Relaxed structures: Pnma La2TiO5(100) on I-42d CuInSe2(110)

2 cells of La2TiO5(100) on 2 of CuInSe2(110), with [010] along [1-10]; the film is strained by +4.4% and +2.1% in the plane and −3.1% along its normal. The learned potential PET-MAD placed the film on the substrate, for up to three pairs of terminations. DFT then relaxed up to 6 Å on each side of the interface, with the rest of the substrate held and the rest of the film rigid, and the same atoms of each slab alone.

The interface (22 Cu, 22 In, 32 La, 80 O, 44 Se and 16 Ti atoms), relaxed in r2SCAN+rVV10:
216
Lattice="4.7131 6.689 0 -9.4933 6.689 0 0 0 56" pbc="T T F"
Se -6.941 7.616 6.535
Se 0.162 7.616 6.535
Se -2.388 4.078 6.702
Se -4.778 10.767 6.702
In -9.012 6.515 7.406
In -1.908 6.515 7.406
Cu -6.826 9.763 7.423
Cu 0.277 9.763 7.423
Cu -6.184 6.815 8.644
Cu 0.919 6.815 8.644
Se -5.91 4.343 8.747
Se 1.193 4.343 8.747
In -1.187 3.265 8.849
In -3.577 9.954 8.849
Se -3.761 7.378 8.979
Se 3.342 7.378 8.979
Se -7.209 7.451 10.748
Se -0.106 7.451 10.748
In -4.744 3.377 10.871
In 2.359 3.377 10.871
Cu -2.399 6.683 10.854
Cu 4.705 6.683 10.854
Se -2.302 4.273 11.005
Se -4.692 10.962 11.005
Se -1.115 0.937 12.796
Se -3.506 7.626 12.796
Cu -1.195 3.345 12.919
In -5.942 6.689 12.919
In 1.161 6.689 12.919
Cu -3.585 10.034 12.919
Se 1.099 4.08 13.043
Se -1.291 10.769 13.043
Se -2.453 4.08 14.841
Se -4.843 10.769 14.841
In 0 0 14.965
Cu -4.747 3.344 14.965
Cu 2.357 3.344 14.965
In -2.39 6.689 14.965
Se -7.057 7.626 15.088
Se 0.046 7.626 15.088
Se -5.862 4.282 16.887
Se 1.241 4.282 16.887
In -1.195 3.345 17.011
Cu -5.942 6.689 17.011
Cu 1.161 6.689 17.011
In -3.585 10.034 17.011
Se -3.648 7.424 17.134
Se 3.455 7.424 17.134
Se -7.199 7.424 18.933
Se -0.096 7.424 18.933
Cu 0 0 19.056
In -4.747 3.344 19.056
In 2.357 3.344 19.056
Cu -2.39 6.689 19.056
Se -2.31 4.282 19.18
Se -4.701 10.971 19.18
Se -1.115 0.937 20.978
Se -3.506 7.626 20.978
Cu -1.195 3.345 21.102
In -5.942 6.689 21.102
In 1.161 6.689 21.102
Cu -3.585 10.034 21.102
Se 1.099 4.08 21.225
Se -1.291 10.769 21.225
Se -2.477 4.092 22.998
Se -4.83 10.747 23.048
In -9.47 6.676 23.136
In -2.381 6.701 23.145
Cu -7.117 10.007 23.119
Cu -0.027 10.002 23.11
Se -7.03 7.613 23.306
Se 0.057 7.622 23.286
Se 1.116 4.402 24.908
Se -5.84 4.314 24.999
In -1.262 3.346 25.173
In -3.514 9.971 25.186
Cu -5.872 6.717 25.25
Cu 1.082 6.797 25.337
Se 3.425 7.436 25.262
Se -3.559 7.378 25.356
In -7.128 9.867 26.744
Cu -9.274 6.723 26.927
In -0.162 10.038 27.165
Se -4.74 10.931 27.246
Se -6.965 7.362 27.289
Se -2.361 4.252 27.411
Cu -2.304 6.742 27.367
Se 0.022 7.456 27.388
O 1.682 3.804 28.598
O -0.605 0.499 28.702
O -3.489 7.449 28.765
O -1.204 10.83 28.759
La -2.265 1.631 29.491
La 0.061 5.023 29.55
La -8.546 6.088 29.871
La -6.207 9.415 29.962
Ti -3.239 7.215 30.426
Ti -0.883 10.577 30.466
O -0.937 3.215 30.734
O 1.424 6.57 30.746
O -4.026 2.905 30.85
O -1.646 6.226 30.877
O -4.317 5.618 30.999
O -1.938 9.002 31.006
O -5.244 11.272 31.13
O -7.616 7.924 31.154
O -4.56 8.287 31.339
O 1.634 3.98 31.406
O -6.897 4.937 31.363
O -0.753 0.616 31.49
Ti 0.276 2.155 31.727
Ti 2.672 5.531 31.726
La -2.631 4.404 32.286
La -0.279 7.752 32.286
La -5.793 6.65 32.71
La -3.443 9.998 32.706
O -0.01 2.533 33.433
O 2.364 5.839 33.441
O -3.362 2.407 33.673
O -1.001 5.76 33.678
O -4.125 5.446 33.873
O -1.774 8.795 33.872
O -7.514 5.364 34.045
O -5.158 8.708 34.045
La -1.65 1.177 34.789
La 0.706 4.522 34.789
La -4.861 3.467 35.238
La -2.504 6.811 35.238
Ti -7.78 5.69 35.772
Ti -5.424 9.034 35.772
O -0.627 2.939 36.125
O 1.729 6.284 36.125
O -9.361 6.625 36.187
O -6.742 7.22 36.215
O -7.004 9.97 36.187
O -4.385 10.565 36.215
O -0.819 5.545 36.626
O 1.538 8.889 36.626
O -3.438 4.951 36.657
O -4.196 7.958 36.712
O -1.081 8.296 36.657
O -1.839 11.302 36.712
Ti -1.856 4.013 37.066
Ti 0.5 7.357 37.066
La 1.062 1.795 37.602
La 3.418 5.139 37.602
La -5.219 6.197 38.047
La -2.862 9.542 38.047
O -1.578 3.682 38.79
O 0.778 7.027 38.79
O -0.546 0.429 38.997
O 1.81 3.774 38.997
O -6.925 7.426 39.17
O -4.568 10.77 39.17
O -5.899 4.174 39.378
O -3.543 7.519 39.378
La -2.255 1.658 40.115
La 0.101 5.002 40.115
La -8.536 6.055 40.564
La -6.18 9.4 40.564
Ti -3.26 7.19 41.102
Ti -0.904 10.535 41.102
O -0.918 3.24 41.448
O 1.438 6.585 41.448
O -4.036 2.902 41.506
O -4.298 5.652 41.544
O -1.68 6.247 41.506
O -1.941 8.997 41.544
O -0.729 0.632 41.95
O 1.627 3.977 41.95
O -6.844 4.913 42.048
O -7.603 7.918 41.986
O -4.488 8.258 42.048
O -5.247 11.263 41.986
Ti 0.308 2.167 42.392
Ti 2.664 5.512 42.392
La -2.612 4.387 42.925
La -0.255 7.732 42.925
La -5.827 6.675 43.376
La -3.47 10.02 43.376
O 0.03 2.496 44.118
O 2.387 5.84 44.118
O -3.355 2.409 44.324
O -0.999 5.754 44.324
O -4.114 5.444 44.546
O -1.758 8.789 44.546
O -7.757 5.531 44.621
O -5.4 8.876 44.621
La -1.645 1.182 45.412
La 0.712 4.526 45.412
La -4.738 3.369 46.03
La -2.382 6.713 46.03
Ti -7.899 5.78 46.353
Ti -5.542 9.124 46.353
O -0.534 2.914 46.646
O 1.822 6.259 46.646
O -6.779 7.27 46.63
O -4.422 10.615 46.63
O -9.407 6.663 47.102
O -7.05 10.008 47.102
O -3.028 2.196 47.231
O -0.671 5.54 47.231
O -6.613 4.703 47.317
O -4.256 8.048 47.317
O -3.374 4.919 47.495
O -1.018 8.263 47.495
Ti -1.794 3.696 47.787
Ti 0.562 7.04 47.787
La 0.966 1.868 48.354
La 3.322 5.213 48.354
La -5.416 6.368 48.456
La -3.059 9.713 48.456
O -0.998 3.159 49.217
O 1.359 6.504 49.217
O -7.005 7.357 49.459
O -4.648 10.702 49.459

The strained slab of Pnma La2TiO5(100) alone (32 La, 80 O and 16 Ti atoms), relaxed in r2SCAN+rVV10:
128
Lattice="4.7131 6.689 0 -9.4933 6.689 0 0 0 34.56" pbc="T T F"
O -0.474 0.444 6.92
O 1.882 3.787 6.916
O -6.501 4.637 7.172
O -4.146 7.983 7.173
La -2.049 1.486 7.913
La 0.31 4.829 7.913
La -8.415 5.982 8.043
La -6.061 9.329 8.045
Ti -5.703 4.077 8.595
Ti -3.347 7.422 8.595
O -4.069 2.928 8.857
O -1.714 6.272 8.857
O -0.848 3.149 9.057
O -4.413 5.677 9.133
O 1.509 6.494 9.057
O -2.056 9.021 9.133
O -7.531 7.869 9.293
O -5.173 11.215 9.293
O -6.901 4.929 9.735
O -4.545 8.274 9.736
O -0.679 0.572 9.76
O 1.681 3.917 9.755
Ti 0.434 2.082 10.022
Ti 2.792 5.429 10.021
La -2.719 4.473 10.359
La -0.363 7.816 10.36
La -5.811 6.667 10.978
La -3.454 10.012 10.977
O 0.253 2.344 11.749
O 2.608 5.687 11.749
O -3.346 2.405 11.804
O -0.989 5.75 11.803
O -4.105 5.443 12.061
O -1.749 8.787 12.061
O -7.505 5.362 12.246
O -5.148 8.706 12.246
La -1.641 1.176 12.99
La 0.715 4.52 12.99
La -4.851 3.466 13.439
La -2.495 6.81 13.439
Ti -7.771 5.688 13.973
Ti -5.414 9.033 13.973
O -0.618 2.938 14.326
O 1.738 6.282 14.326
O -9.352 6.624 14.387
O -6.732 7.219 14.415
O -6.995 9.968 14.387
O -4.376 10.563 14.415
O -0.81 5.543 14.826
O 1.547 8.887 14.826
O -6.543 4.612 14.912
O -3.429 4.95 14.858
O -4.186 7.956 14.912
O -1.072 8.294 14.858
Ti -1.847 4.011 15.266
Ti 0.51 7.356 15.266
La 1.071 1.793 15.802
La 3.427 5.138 15.802
La -5.21 6.196 16.248
La -2.853 9.54 16.248
O -1.569 3.681 16.99
O 0.788 7.025 16.99
O -0.537 0.428 17.197
O 1.82 3.772 17.197
O -6.916 7.424 17.37
O -4.559 10.769 17.37
O -5.89 4.173 17.579
O -3.534 7.517 17.579
La -2.246 1.656 18.316
La 0.111 5.001 18.316
La -8.527 6.054 18.765
La -6.171 9.398 18.765
Ti -3.251 7.189 19.302
Ti -0.894 10.533 19.302
O -0.909 3.239 19.648
O 1.447 6.583 19.648
O -4.027 2.901 19.706
O -4.289 5.651 19.745
O -1.671 6.245 19.706
O -1.932 8.995 19.745
O -0.72 0.631 20.151
O 1.637 3.975 20.151
O -6.835 4.912 20.248
O -7.594 7.917 20.186
O -4.479 8.256 20.248
O -5.237 11.261 20.186
Ti 0.317 2.166 20.593
Ti 2.673 5.51 20.593
La -2.602 4.386 21.125
La -0.246 7.73 21.125
La -5.818 6.674 21.577
La -3.461 10.018 21.577
O 0.04 2.494 22.318
O 2.396 5.839 22.318
O -3.346 2.408 22.524
O -0.989 5.752 22.524
O -4.105 5.442 22.746
O -1.748 8.787 22.746
O -7.747 5.53 22.821
O -5.391 8.874 22.821
La -1.636 1.18 23.612
La 0.721 4.525 23.612
La -4.729 3.367 24.231
La -2.372 6.712 24.231
Ti -7.89 5.779 24.554
Ti -5.533 9.123 24.554
O -0.525 2.913 24.846
O 1.831 6.257 24.846
O -6.769 7.269 24.831
O -4.413 10.613 24.831
O -9.398 6.662 25.302
O -7.041 10.006 25.302
O -3.019 2.194 25.431
O -0.662 5.539 25.431
O -6.604 4.702 25.518
O -4.247 8.046 25.518
O -3.365 4.917 25.696
O -1.008 8.262 25.696
Ti -1.785 3.695 25.988
Ti 0.571 7.039 25.988
La 0.975 1.867 26.555
La 3.332 5.212 26.555
La -5.407 6.367 26.656
La -3.05 9.711 26.656
O -0.989 3.158 27.417
O 1.368 6.502 27.417
O -6.995 7.356 27.66
O -4.639 10.7 27.66
